Relaxed surfaces of Co2HAsO5 (Pnnm)

Miller indices refer to the conventional cell with roughly a = 8.3 Å, b = 8.6 Å, c = 6.0 Å. A slab's termination, or an adsorbate's site, needn't be the most stable one. Unless it was free, the lattice is the bulk crystal's, which may come from another functional.

A (101) slab with O added as an adsorbate (8 As, 16 Co, 8 H and 41 O atoms), relaxed in r2SCAN+U with the first 24 atoms held:
73
Lattice="8.5455 0 0 -0.0001 10.3158 0 0 0 23.3801" pbc="T T F"
O 3.091 2.79 5.845
O 1.17 7.942 5.845
O 1.269 4.94 5.938
O 2.986 10.103 5.937
Co 3.985 1.239 6.749
H 5.058 3.371 6.705
Co 0.273 6.393 6.749
H 7.752 8.537 6.719
As 2.062 3.727 6.762
As 2.198 8.886 6.758
O 5.443 2.687 7.273
O 7.366 7.848 7.28
O 0.834 2.733 7.457
Co 7.401 3.001 7.549
O 3.43 7.893 7.451
Co 5.408 8.16 7.555
O 7.369 4.922 7.931
O 5.437 10.08 7.937
O 3.024 4.345 8.065
O 1.237 9.5 8.064
O 7.614 1.339 8.545
O 5.195 6.497 8.548
O 3.139 1.36 8.595
O 1.123 6.509 8.594
Co 3.181 6.268 8.635
Co 1.08 1.108 8.651
H 3.515 0.646 9.125
Co 4.226 2.978 9.141
H 0.758 5.789 9.123
As 6.403 0.363 9.202
As 6.41 5.524 9.195
Co 0.04 8.127 9.158
O 5.574 4.287 9.997
O 7.254 9.454 10.012
O 5.382 1.273 10.192
O 7.42 6.447 10.184
O 1.121 1.256 10.704
O 3.142 6.418 10.674
O 3.003 3.386 10.823
O 1.22 8.482 10.917
As 2.117 2.219 11.671
Co 4.332 4.703 11.677
H 5.036 7.05 11.709
As 2.107 7.264 11.699
Co 8.471 9.861 11.739
H 7.76 1.898 11.78
Co 5.313 1.399 12.228
Co 7.455 6.549 12.225
O 7.389 1.165 12.29
O 0.931 6.212 12.327
O 5.393 6.336 12.252
O 3.287 1.245 12.408
O 5.465 3.308 12.797
O 7.3 8.465 12.82
O 1.113 2.918 12.858
O 3.032 7.891 12.979
O 7.649 4.89 13.341
Co 3.08 9.836 13.31
O 5.07 10.055 13.349
O 3.136 4.948 13.465
Co 1.115 4.726 13.577
O 1.124 10.168 13.614
H 3.52 4.27 14.045
As 6.425 3.935 14.092
Co 4.511 6.44 14.09
As 6.295 9.084 14.092
Co 8.184 1.27 14.156
H 0.753 9.474 14.181
O 7.207 2.735 14.943
O 5.493 7.884 14.92
O 5.411 4.9 14.994
O 7.288 10.043 15.025
O 1.14 5.022 15.304

A (101) slab with O added as an adsorbate (8 As, 16 Co, 8 H and 41 O atoms), relaxed in r2SCAN+U with the first 24 atoms held:
73
Lattice="8.5455 0 0 -0.0001 10.3158 0 0 0 23.3801" pbc="T T F"
O 3.091 2.79 5.845
O 1.17 7.942 5.845
O 1.269 4.94 5.938
O 2.986 10.103 5.937
Co 3.985 1.239 6.749
H 5.058 3.371 6.705
Co 0.273 6.393 6.749
H 7.752 8.537 6.719
As 2.062 3.727 6.762
As 2.198 8.886 6.758
O 5.443 2.687 7.273
O 7.366 7.848 7.28
O 0.834 2.733 7.457
Co 7.401 3.001 7.549
O 3.43 7.893 7.451
Co 5.408 8.16 7.555
O 7.369 4.922 7.931
O 5.437 10.08 7.937
O 3.024 4.345 8.065
O 1.237 9.5 8.064
O 7.614 1.339 8.545
O 5.195 6.497 8.548
O 3.139 1.36 8.595
O 1.123 6.509 8.594
Co 3.182 6.266 8.63
Co 1.082 1.109 8.651
H 3.51 0.647 9.129
Co 4.22 2.976 9.146
H 0.758 5.786 9.118
As 6.402 0.365 9.202
As 6.406 5.519 9.195
Co 0.033 8.124 9.155
O 5.564 4.289 9.997
O 7.253 9.455 10.01
O 5.379 1.28 10.187
O 7.416 6.442 10.186
O 1.169 1.205 10.703
O 3.162 6.411 10.678
O 2.994 3.388 10.826
O 1.214 8.448 10.917
H 7.759 1.917 11.741
As 2.104 2.224 11.684
Co 4.305 4.711 11.684
H 5.037 7.041 11.704
As 2.11 7.243 11.698
Co 8.492 9.879 11.722
Co 5.321 1.44 12.222
Co 7.458 6.555 12.218
O 7.391 1.187 12.255
O 0.941 6.155 12.303
O 5.393 6.34 12.264
O 3.303 1.29 12.441
O 1.057 2.902 12.825
O 5.505 3.372 12.763
O 7.332 8.467 12.806
O 3.014 7.887 12.987
Co 3.094 9.85 13.272
O 5.086 10.053 13.292
O 7.69 4.954 13.416
O 3.058 4.997 13.506
Co 1.095 4.776 13.632
O 1.142 10.196 13.574
Co 8.225 1.337 14.101
As 6.424 3.966 14.101
H 3.406 4.337 14.127
Co 4.5 6.485 14.093
As 6.318 9.113 14.06
H 0.756 9.52 14.152
O 7.146 2.722 14.927
O 5.52 7.915 14.9
O 5.386 4.931 14.977
O 7.308 10.091 14.973
O 1.13 4.389 15.182

A (101) slab with O added as an adsorbate (8 As, 16 Co, 8 H and 41 O atoms), relaxed in r2SCAN+U with the first 24 atoms held:
73
Lattice="8.5455 0 0 -0.0001 10.3158 0 0 0 23.3801" pbc="T T F"
O 3.091 2.79 5.845
O 1.17 7.942 5.845
O 1.269 4.94 5.938
O 2.986 10.103 5.937
Co 3.985 1.239 6.749
H 5.058 3.371 6.705
Co 0.273 6.393 6.749
H 7.752 8.537 6.719
As 2.062 3.727 6.762
As 2.198 8.886 6.758
O 5.443 2.687 7.273
O 7.366 7.848 7.28
O 0.834 2.733 7.457
Co 7.401 3.001 7.549
O 3.43 7.893 7.451
Co 5.408 8.16 7.555
O 7.369 4.922 7.931
O 5.437 10.08 7.937
O 3.024 4.345 8.065
O 1.237 9.5 8.064
O 7.614 1.339 8.545
O 5.195 6.497 8.548
O 3.139 1.36 8.595
O 1.123 6.509 8.594
Co 1.083 1.107 8.647
Co 3.178 6.267 8.633
H 3.509 0.646 9.128
Co 4.222 2.975 9.145
H 0.76 5.789 9.123
As 6.401 0.365 9.201
As 6.41 5.522 9.197
Co 0.034 8.124 9.158
O 5.562 4.295 10.003
O 7.248 9.453 10.008
O 5.378 1.286 10.183
O 7.424 6.448 10.186
O 1.163 1.191 10.701
O 3.128 6.391 10.687
O 2.976 3.371 10.819
O 1.221 8.453 10.906
H 7.749 1.914 11.732
As 2.094 2.208 11.686
Co 4.263 4.688 11.68
H 4.933 7.018 11.689
As 2.068 7.226 11.703
Co 8.503 9.88 11.71
O 7.385 1.182 12.245
Co 5.316 1.422 12.212
Co 7.3 6.531 12.224
O 0.885 6.157 12.296
O 5.316 6.338 12.257
O 3.301 1.275 12.434
O 1.051 2.888 12.829
O 5.483 3.364 12.757
O 7.372 8.457 12.785
O 2.981 7.864 12.995
O 5.093 10.012 13.246
Co 3.091 9.829 13.254
O 7.668 4.941 13.395
O 3.028 4.989 13.504
Co 1.061 4.783 13.618
O 1.144 10.192 13.571
As 6.334 9.094 14.028
Co 8.222 1.336 14.088
As 6.403 3.957 14.093
H 3.364 4.323 14.124
Co 4.451 6.48 14.105
H 0.755 9.511 14.14
O 7.129 2.714 14.916
O 5.543 7.887 14.864
O 5.367 4.928 14.966
O 7.3 10.086 14.951
O 1.089 4.394 15.168

A (101) slab with O2H added as an adsorbate (8 As, 16 Co, 9 H and 42 O atoms, net moment 1 μB), relaxed in r2SCAN+U with the first 24 atoms held:
75
Lattice="8.5455 0 0 -0.0001 10.3158 0 0 0 23.3801" pbc="T T F"
O 3.091 2.79 5.845
O 1.17 7.942 5.845
O 1.269 4.94 5.938
O 2.986 10.103 5.937
Co 3.985 1.239 6.749
H 5.058 3.371 6.705
Co 0.273 6.393 6.749
H 7.752 8.537 6.719
As 2.062 3.727 6.762
As 2.198 8.886 6.758
O 5.443 2.687 7.273
O 7.366 7.848 7.28
O 0.834 2.733 7.457
Co 7.401 3.001 7.549
O 3.43 7.893 7.451
Co 5.408 8.16 7.555
O 7.369 4.922 7.931
O 5.437 10.08 7.937
O 3.024 4.345 8.065
O 1.237 9.5 8.064
O 7.614 1.339 8.545
O 5.195 6.497 8.548
O 3.139 1.36 8.595
O 1.123 6.509 8.594
Co 1.079 1.107 8.642
Co 3.181 6.268 8.635
H 3.512 0.644 9.124
Co 4.218 2.979 9.148
H 0.757 5.79 9.123
As 6.404 0.363 9.2
As 6.408 5.521 9.197
Co 0.043 8.128 9.157
O 5.564 4.289 10
O 7.253 9.45 10.008
O 5.389 1.278 10.19
O 7.424 6.437 10.187
O 1.117 1.236 10.689
O 3.14 6.401 10.678
O 2.98 3.383 10.841
O 1.245 8.493 10.9
H 7.773 1.883 11.746
As 2.121 2.179 11.668
Co 4.319 4.706 11.693
H 5.053 7.05 11.711
As 2.12 7.275 11.696
Co 8.484 9.856 11.724
Co 5.336 1.408 12.227
Co 7.471 6.546 12.23
O 3.322 1.201 12.345
O 7.404 1.165 12.276
O 5.41 6.335 12.252
O 0.939 6.26 12.36
O 5.48 3.325 12.797
O 7.31 8.473 12.816
O 1.148 2.805 12.913
O 3.072 7.901 12.959
Co 3.113 9.833 13.3
O 7.667 4.909 13.391
O 5.099 10.078 13.384
Co 1.13 4.684 13.518
O 3.139 4.988 13.487
O 1.156 10.162 13.597
Co 8.234 1.288 14.122
As 6.434 3.938 14.103
H 3.506 4.333 14.102
Co 4.543 6.448 14.086
As 6.329 9.097 14.099
H 0.769 9.473 14.159
O 7.185 2.703 14.933
O 5.531 7.891 14.93
O 5.422 4.9 15.016
O 7.342 10.046 15.023
O 1.042 4.545 15.407
O 2.231 4.296 16.055
H 2.025 4.553 16.97

A (101) slab with O2H added as an adsorbate (8 As, 16 Co, 9 H and 42 O atoms, net moment 1 μB), relaxed in r2SCAN+U with the first 24 atoms held:
75
Lattice="8.5455 0 0 -0.0001 10.3158 0 0 0 23.3801" pbc="T T F"
O 3.091 2.79 5.845
O 1.17 7.942 5.845
O 1.269 4.94 5.938
O 2.986 10.103 5.937
Co 3.985 1.239 6.749
H 5.058 3.371 6.705
Co 0.273 6.393 6.749
H 7.752 8.537 6.719
As 2.062 3.727 6.762
As 2.198 8.886 6.758
O 5.443 2.687 7.273
O 7.366 7.848 7.28
O 0.834 2.733 7.457
Co 7.401 3.001 7.549
O 3.43 7.893 7.451
Co 5.408 8.16 7.555
O 7.369 4.922 7.931
O 5.437 10.08 7.937
O 3.024 4.345 8.065
O 1.237 9.5 8.064
O 7.614 1.339 8.545
O 5.195 6.497 8.548
O 3.139 1.36 8.595
O 1.123 6.509 8.594
Co 1.08 1.106 8.642
Co 3.181 6.268 8.635
H 3.515 0.641 9.117
Co 4.216 2.979 9.148
H 0.756 5.791 9.124
As 6.404 0.364 9.201
As 6.408 5.521 9.198
Co 0.043 8.129 9.157
O 5.563 4.289 9.999
O 7.252 9.451 10.008
O 5.388 1.278 10.192
O 7.424 6.437 10.189
O 1.118 1.232 10.691
O 3.133 6.409 10.677
O 2.975 3.383 10.836
O 1.237 8.498 10.902
As 2.113 2.187 11.668
Co 4.312 4.712 11.69
H 5.045 7.062 11.711
As 2.112 7.28 11.696
Co 8.477 9.865 11.726
H 7.76 1.894 11.755
Co 5.326 1.416 12.227
O 5.403 6.343 12.247
Co 7.466 6.553 12.228
O 7.393 1.171 12.28
O 3.313 1.22 12.364
O 0.931 6.264 12.36
O 5.481 3.334 12.792
O 7.303 8.48 12.817
O 1.13 2.82 12.901
O 3.063 7.91 12.959
Co 3.102 9.842 13.3
O 7.654 4.927 13.411
O 5.088 10.08 13.374
Co 1.115 4.689 13.522
O 3.126 4.999 13.473
O 1.146 10.174 13.604
Co 8.213 1.294 14.129
As 6.418 3.949 14.107
H 3.479 4.356 14.109
Co 4.532 6.458 14.075
As 6.317 9.102 14.097
H 0.762 9.484 14.167
O 7.171 2.715 14.939
O 5.518 7.895 14.926
O 5.394 4.907 15.015
O 7.323 10.054 15.026
O 1.119 4.502 15.411
O 2.291 3.983 15.916
H 2.266 4.249 16.851

A (101) slab with O2H added as an adsorbate (8 As, 16 Co, 9 H and 42 O atoms, net moment 3 μB), relaxed in r2SCAN+U with the first 24 atoms held:
75
Lattice="8.5455 0 0 -0.0001 10.3158 0 0 0 23.3801" pbc="T T F"
O 3.091 2.79 5.845
O 1.17 7.942 5.845
O 1.269 4.94 5.938
O 2.986 10.103 5.937
Co 3.985 1.239 6.749
H 5.058 3.371 6.705
Co 0.273 6.393 6.749
H 7.752 8.537 6.719
As 2.062 3.727 6.762
As 2.198 8.886 6.758
O 5.443 2.687 7.273
O 7.366 7.848 7.28
O 0.834 2.733 7.457
Co 7.401 3.001 7.549
O 3.43 7.893 7.451
Co 5.408 8.16 7.555
O 7.369 4.922 7.931
O 5.437 10.08 7.937
O 3.024 4.345 8.065
O 1.237 9.5 8.064
O 7.614 1.339 8.545
O 5.195 6.497 8.548
O 3.139 1.36 8.595
O 1.123 6.509 8.594
Co 1.079 1.105 8.631
Co 3.179 6.27 8.648
H 3.507 0.639 9.12
H 0.757 5.796 9.131
As 6.405 0.362 9.198
Co 4.225 2.97 9.152
As 6.407 5.52 9.198
Co 0.055 8.133 9.157
O 5.558 4.29 10.004
O 7.252 9.449 10.005
O 5.395 1.285 10.186
O 7.429 6.435 10.185
O 1.075 1.247 10.673
O 3.097 6.361 10.7
O 3.017 3.296 10.897
O 1.285 8.541 10.857
H 7.732 1.87 11.72
As 2.135 2.081 11.683
Co 4.298 4.706 11.695
H 5.051 7.052 11.702
As 2.163 7.358 11.707
Co 8.508 9.868 11.701
Co 5.315 1.386 12.222
O 5.41 6.327 12.23
Co 7.477 6.578 12.21
O 3.305 1.011 12.284
O 7.387 1.162 12.279
O 0.938 6.417 12.416
O 5.446 3.306 12.81
O 7.246 8.507 12.791
O 3.182 7.975 12.903
O 1.22 2.717 12.972
Co 1.142 4.666 13.249
O 7.7 4.88 13.284
O 3.099 4.993 13.545
O 5.074 10.149 13.487
O 1.14 10.151 13.526
Co 3.096 9.95 13.612
Co 4.527 6.467 14.04
Co 8.276 1.321 14.104
As 6.462 3.953 14.054
H 3.482 4.303 14.108
As 6.341 9.16 14.092
H 0.785 9.497 14.148
O 7.25 2.759 14.911
O 5.522 7.943 14.937
O 5.491 4.968 14.955
O 7.381 10.07 15.017
O 2.805 9.451 15.39
H 4.477 8.631 15.794
O 3.706 9.082 16.309

A (101) slab with O2H added as an adsorbate (8 As, 16 Co, 9 H and 42 O atoms, net moment 1 μB), relaxed in r2SCAN+U with the first 24 atoms held:
75
Lattice="8.5455 0 0 -0.0001 10.3158 0 0 0 23.3801" pbc="T T F"
O 3.091 2.79 5.845
O 1.17 7.942 5.845
O 1.269 4.94 5.938
O 2.986 10.103 5.937
Co 3.985 1.239 6.749
H 5.058 3.371 6.705
Co 0.273 6.393 6.749
H 7.752 8.537 6.719
As 2.062 3.727 6.762
As 2.198 8.886 6.758
O 5.443 2.687 7.273
O 7.366 7.848 7.28
O 0.834 2.733 7.457
Co 7.401 3.001 7.549
O 3.43 7.893 7.451
Co 5.408 8.16 7.555
O 7.369 4.922 7.931
O 5.437 10.08 7.937
O 3.024 4.345 8.065
O 1.237 9.5 8.064
O 7.614 1.339 8.545
O 5.195 6.497 8.548
O 3.139 1.36 8.595
O 1.123 6.509 8.594
Co 1.081 1.107 8.64
Co 3.182 6.269 8.638
H 3.507 0.642 9.125
H 0.755 5.793 9.126
As 6.403 0.364 9.2
Co 4.217 2.976 9.154
As 6.404 5.518 9.195
Co 0.046 8.135 9.155
O 5.557 4.292 10.008
O 7.249 9.456 10.018
O 5.386 1.292 10.178
O 7.415 6.437 10.185
O 1.13 1.237 10.682
O 3.154 6.403 10.683
O 1.279 8.531 10.847
O 3.008 3.344 10.892
H 7.787 1.897 11.723
As 2.149 2.118 11.7
Co 4.309 4.71 11.71
H 5.039 7.044 11.725
As 2.138 7.327 11.672
Co 8.53 9.884 11.71
Co 5.344 1.434 12.203
Co 7.472 6.544 12.214
O 7.405 1.19 12.257
O 0.932 6.323 12.302
O 5.402 6.337 12.273
O 3.333 1.125 12.37
O 5.48 3.346 12.82
O 3.085 7.931 12.938
O 7.348 8.432 12.866
O 1.18 2.743 12.953
Co 1.143 4.665 13.293
O 5.199 10.109 13.345
O 7.71 4.921 13.39
Co 3.212 9.843 13.545
O 1.094 10.161 13.494
O 3.099 4.988 13.591
Co 8.28 1.299 14.1
As 6.47 3.956 14.102
H 3.487 4.295 14.147
Co 4.531 6.446 14.086
As 6.39 9.145 14.091
H 0.759 9.47 14.083
O 7.239 2.731 14.929
O 5.439 8.011 14.944
O 5.48 4.952 15.009
O 7.368 10.065 15.064
O 2.889 9.746 15.572
H 4.489 8.714 15.818
O 3.732 9.157 16.399

A (101) slab with O2H added as an adsorbate (8 As, 16 Co, 9 H and 42 O atoms, net moment 1 μB), relaxed in r2SCAN+U with the first 24 atoms held:
75
Lattice="8.5455 0 0 -0.0001 10.3158 0 0 0 23.3801" pbc="T T F"
O 3.091 2.79 5.845
O 1.17 7.942 5.845
O 1.269 4.94 5.938
O 2.986 10.103 5.937
Co 3.985 1.239 6.749
H 5.058 3.371 6.705
Co 0.273 6.393 6.749
H 7.752 8.537 6.719
As 2.062 3.727 6.762
As 2.198 8.886 6.758
O 5.443 2.687 7.273
O 7.366 7.848 7.28
O 0.834 2.733 7.457
Co 7.401 3.001 7.549
O 3.43 7.893 7.451
Co 5.408 8.16 7.555
O 7.369 4.922 7.931
O 5.437 10.08 7.937
O 3.024 4.345 8.065
O 1.237 9.5 8.064
O 7.614 1.339 8.545
O 5.195 6.497 8.548
O 3.139 1.36 8.595
O 1.123 6.509 8.594
Co 1.08 1.107 8.638
Co 3.182 6.269 8.642
H 3.507 0.642 9.125
H 0.753 5.794 9.126
As 6.404 0.363 9.2
Co 4.219 2.976 9.151
As 6.405 5.52 9.196
Co 0.055 8.135 9.161
O 5.558 4.291 10.004
O 7.254 9.453 10.012
O 5.388 1.29 10.18
O 7.417 6.44 10.184
O 1.117 1.239 10.677
O 3.163 6.409 10.691
O 2.991 3.358 10.879
O 1.301 8.54 10.873
H 7.765 1.886 11.717
As 2.136 2.131 11.685
Co 4.311 4.7 11.708
H 5.043 7.032 11.708
As 2.15 7.321 11.695
Co 8.512 9.876 11.707
Co 5.33 1.414 12.209
Co 7.472 6.552 12.212
O 7.394 1.176 12.255
O 0.93 6.319 12.296
O 5.404 6.328 12.262
O 3.327 1.142 12.35
O 5.487 3.339 12.807
O 7.328 8.454 12.836
O 1.165 2.742 12.943
O 3.083 7.892 12.992
Co 1.13 4.663 13.298
O 7.699 4.927 13.385
O 5.14 10.089 13.351
Co 3.11 9.869 13.515
O 1.085 10.16 13.521
O 3.087 4.968 13.574
Co 8.251 1.314 14.1
As 6.456 3.964 14.096
H 3.471 4.284 14.142
Co 4.504 6.442 14.065
As 6.362 9.143 14.073
H 0.733 9.486 14.121
O 7.231 2.747 14.931
O 5.502 7.949 14.925
O 5.454 4.948 14.998
O 7.342 10.076 15.036
O 2.918 9.574 15.555
H 4.462 8.486 15.801
O 3.604 8.769 16.338

A (101) slab with O2H added as an adsorbate (8 As, 16 Co, 9 H and 42 O atoms, net moment 1 μB), relaxed in r2SCAN+U with the first 24 atoms held:
75
Lattice="8.5455 0 0 -0.0001 10.3158 0 0 0 23.3801" pbc="T T F"
O 3.091 2.79 5.845
O 1.17 7.942 5.845
O 1.269 4.94 5.938
O 2.986 10.103 5.937
Co 3.985 1.239 6.749
H 5.058 3.371 6.705
Co 0.273 6.393 6.749
H 7.752 8.537 6.719
As 2.062 3.727 6.762
As 2.198 8.886 6.758
O 5.443 2.687 7.273
O 7.366 7.848 7.28
O 0.834 2.733 7.457
Co 7.401 3.001 7.549
O 3.43 7.893 7.451
Co 5.408 8.16 7.555
O 7.369 4.922 7.931
O 5.437 10.08 7.937
O 3.024 4.345 8.065
O 1.237 9.5 8.064
O 7.614 1.339 8.545
O 5.195 6.497 8.548
O 3.139 1.36 8.595
O 1.123 6.509 8.594
Co 1.081 1.108 8.641
Co 3.182 6.268 8.639
H 3.508 0.642 9.123
H 0.754 5.795 9.127
As 6.402 0.366 9.2
Co 4.218 2.974 9.155
As 6.405 5.519 9.196
Co 0.053 8.136 9.157
O 5.559 4.292 10.006
O 7.25 9.454 10.011
O 5.386 1.292 10.179
O 7.421 6.437 10.183
O 1.119 1.24 10.683
O 3.149 6.397 10.685
O 3.002 3.342 10.891
O 1.296 8.542 10.864
H 7.753 1.896 11.71
As 2.141 2.12 11.698
Co 4.31 4.706 11.705
H 5.052 7.047 11.714
As 2.152 7.329 11.684
Co 8.501 9.879 11.7
Co 5.319 1.407 12.213
Co 7.478 6.55 12.209
O 7.388 1.186 12.252
O 0.939 6.343 12.328
O 5.408 6.332 12.257
O 3.32 1.115 12.361
O 5.469 3.337 12.818
O 7.333 8.447 12.838
O 3.122 7.919 12.949
O 1.175 2.743 12.954
Co 1.137 4.666 13.292
O 5.14 10.075 13.327
O 7.701 4.915 13.366
Co 3.052 9.841 13.535
O 1.049 10.159 13.516
O 3.093 4.989 13.574
Co 8.237 1.325 14.098
As 6.455 3.966 14.092
H 3.479 4.298 14.133
Co 4.523 6.455 14.068
As 6.358 9.15 14.058
H 0.667 9.502 14.118
O 7.226 2.755 14.937
O 5.489 7.973 14.935
O 5.468 4.964 14.997
O 7.339 10.078 15.029
O 2.99 9.693 15.57
H 4.583 8.664 15.82
O 3.837 9.133 16.407

A (101) slab (8 As, 16 Co, 8 H and 40 O atoms), relaxed in r2SCAN+U with the first 24 atoms held:
72
Lattice="8.5455 0 0 -0.0001 10.3158 0 0 0 23.3801" pbc="T T F"
O 3.091 2.79 5.845
O 1.17 7.942 5.845
O 1.269 4.94 5.938
O 2.986 10.103 5.937
Co 3.985 1.239 6.749
H 5.058 3.371 6.705
Co 0.273 6.393 6.749
H 7.752 8.537 6.719
As 2.062 3.727 6.762
As 2.198 8.886 6.758
O 5.443 2.687 7.273
O 7.366 7.848 7.28
O 0.834 2.733 7.457
Co 7.401 3.001 7.549
O 3.43 7.893 7.451
Co 5.408 8.16 7.555
O 7.369 4.922 7.931
O 5.437 10.08 7.937
O 3.024 4.345 8.065
O 1.237 9.5 8.064
O 7.614 1.339 8.545
O 5.195 6.497 8.548
O 3.139 1.36 8.595
O 1.123 6.509 8.594
Co 1.078 1.106 8.637
Co 3.183 6.266 8.635
H 3.509 0.641 9.122
H 0.754 5.794 9.126
As 6.405 0.363 9.2
Co 4.217 2.979 9.154
As 6.405 5.519 9.199
Co 0.048 8.133 9.155
O 5.557 4.289 10.004
O 7.254 9.449 10.005
O 5.396 1.28 10.193
O 7.417 6.435 10.191
O 1.112 1.236 10.677
O 3.15 6.392 10.679
O 2.98 3.376 10.869
O 1.284 8.533 10.87
As 2.133 2.142 11.669
Co 4.32 4.688 11.72
H 5.034 7.022 11.741
As 2.134 7.301 11.672
Co 8.487 9.846 11.72
H 7.786 1.87 11.755
Co 5.354 1.397 12.235
Co 7.461 6.557 12.233
O 3.344 1.153 12.302
O 7.415 1.153 12.283
O 0.924 6.317 12.315
O 5.4 6.309 12.279
O 5.508 3.319 12.811
O 7.3 8.48 12.81
O 1.178 2.736 12.945
O 3.093 7.897 12.944
Co 1.136 4.658 13.314
Co 3.13 9.818 13.317
O 7.703 4.925 13.41
O 5.107 10.087 13.42
O 3.096 4.978 13.593
O 1.172 10.134 13.591
Co 8.265 1.269 14.126
As 6.474 3.936 14.111
Co 4.551 6.427 14.123
As 6.339 9.096 14.115
H 3.481 4.291 14.158
H 0.786 9.443 14.151
O 7.268 2.725 14.936
O 5.548 7.881 14.938
O 5.449 4.879 15.028
O 7.366 10.038 15.03

A (101) slab with H added as an adsorbate (8 As, 16 Co, 9 H and 40 O atoms, net moment 1 μB), relaxed in r2SCAN+U with the first 24 atoms held:
73
Lattice="8.5455 0 0 -0.0001 10.3158 0 0 0 23.3801" pbc="T T F"
O 3.091 2.79 5.845
O 1.17 7.942 5.845
O 1.269 4.94 5.938
O 2.986 10.103 5.937
Co 3.985 1.239 6.749
H 5.058 3.371 6.705
Co 0.273 6.393 6.749
H 7.752 8.537 6.719
As 2.062 3.727 6.762
As 2.198 8.886 6.758
O 5.443 2.687 7.273
O 7.366 7.848 7.28
O 0.834 2.733 7.457
Co 7.401 3.001 7.549
O 3.43 7.893 7.451
Co 5.408 8.16 7.555
O 7.369 4.922 7.931
O 5.437 10.08 7.937
O 3.024 4.345 8.065
O 1.237 9.5 8.064
O 7.614 1.339 8.545
O 5.195 6.497 8.548
O 3.139 1.36 8.595
O 1.123 6.509 8.594
Co 1.082 1.104 8.629
Co 3.18 6.266 8.633
H 3.508 0.641 9.122
Co 4.23 2.98 9.14
H 0.751 5.787 9.113
As 6.399 0.362 9.201
As 6.408 5.521 9.192
Co 0.072 8.162 9.201
O 5.581 4.29 10.008
O 7.162 9.414 10.041
O 5.385 1.305 10.171
O 7.419 6.438 10.193
O 1.123 1.384 10.621
O 3.191 6.345 10.7
O 1.411 8.538 10.809
O 3.043 3.423 10.867
As 2.168 2.198 11.644
H 7.762 1.933 11.672
Co 4.35 4.699 11.72
H 5.05 6.981 11.745
As 2.187 7.313 11.658
Co 0.186 10.013 11.69
H 6.733 8.879 11.847
O 7.392 1.234 12.226
Co 5.356 1.469 12.192
Co 7.505 6.453 12.199
O 3.361 1.17 12.258
O 5.445 6.3 12.304
O 0.956 6.362 12.345
O 7.116 8.49 12.667
O 5.512 3.356 12.835
O 1.238 2.777 12.943
O 3.158 7.906 12.932
Co 1.179 4.681 13.33
Co 3.124 9.84 13.284
O 7.743 4.91 13.44
O 5.099 10.159 13.454
O 3.125 4.991 13.636
O 1.284 10.209 13.77
Co 8.32 1.267 13.99
As 6.503 3.92 14.136
Co 4.567 6.401 14.131
H 3.495 4.278 14.179
As 6.261 9.153 14.17
H 0.883 9.52 14.317
O 7.273 2.665 14.909
O 5.551 7.883 14.955
O 7.448 9.96 14.967
O 5.51 4.891 15.063

A (101) slab with H added as an adsorbate (8 As, 16 Co, 9 H and 40 O atoms, net moment 1 μB), relaxed in r2SCAN+U with the first 24 atoms held:
73
Lattice="8.5455 0 0 -0.0001 10.3158 0 0 0 23.3801" pbc="T T F"
O 3.091 2.79 5.845
O 1.17 7.942 5.845
O 1.269 4.94 5.938
O 2.986 10.103 5.937
Co 3.985 1.239 6.749
H 5.058 3.371 6.705
Co 0.273 6.393 6.749
H 7.752 8.537 6.719
As 2.062 3.727 6.762
As 2.198 8.886 6.758
O 5.443 2.687 7.273
O 7.366 7.848 7.28
O 0.834 2.733 7.457
Co 7.401 3.001 7.549
O 3.43 7.893 7.451
Co 5.408 8.16 7.555
O 7.369 4.922 7.931
O 5.437 10.08 7.937
O 3.024 4.345 8.065
O 1.237 9.5 8.064
O 7.614 1.339 8.545
O 5.195 6.497 8.548
O 3.139 1.36 8.595
O 1.123 6.509 8.594
Co 1.087 1.109 8.649
Co 3.181 6.271 8.647
H 3.51 0.646 9.128
H 0.759 5.792 9.128
As 6.405 0.36 9.196
Co 4.207 2.984 9.15
As 6.404 5.517 9.197
Co 0.057 8.128 9.162
O 5.552 4.291 10.002
O 7.257 9.456 10.012
O 5.37 1.27 10.171
O 7.411 6.433 10.196
O 1.188 1.203 10.703
O 3.135 6.384 10.697
O 2.98 3.381 10.866
O 1.271 8.502 10.874
H 7.769 1.932 11.731
As 2.164 2.149 11.709
Co 4.285 4.734 11.701
As 2.138 7.307 11.712
Co 8.521 9.901 11.685
H 5.059 7.058 11.756
O 7.371 1.208 12.231
Co 5.341 1.486 12.175
Co 7.457 6.545 12.23
O 0.9 6.324 12.33
O 5.404 6.331 12.289
O 3.393 1.271 12.463
O 5.49 3.385 12.787
O 7.221 8.512 12.802
O 1.127 2.764 12.916
O 3.096 7.822 13.017
Co 3.068 9.791 13.213
Co 1.124 4.669 13.321
O 1.016 10.199 13.45
O 7.693 4.939 13.474
O 3.079 4.975 13.578
O 5.269 10.288 13.722
Co 8.259 1.303 14.074
As 6.43 3.959 14.118
H 3.476 4.285 14.129
Co 4.497 6.46 14.11
H 0.765 9.517 14.088
As 6.504 9.027 14.251
H 5.103 0.477 14.536
O 7.136 2.664 14.91
O 5.406 4.904 15.034
O 5.58 7.87 14.986
O 7.514 9.974 15.162
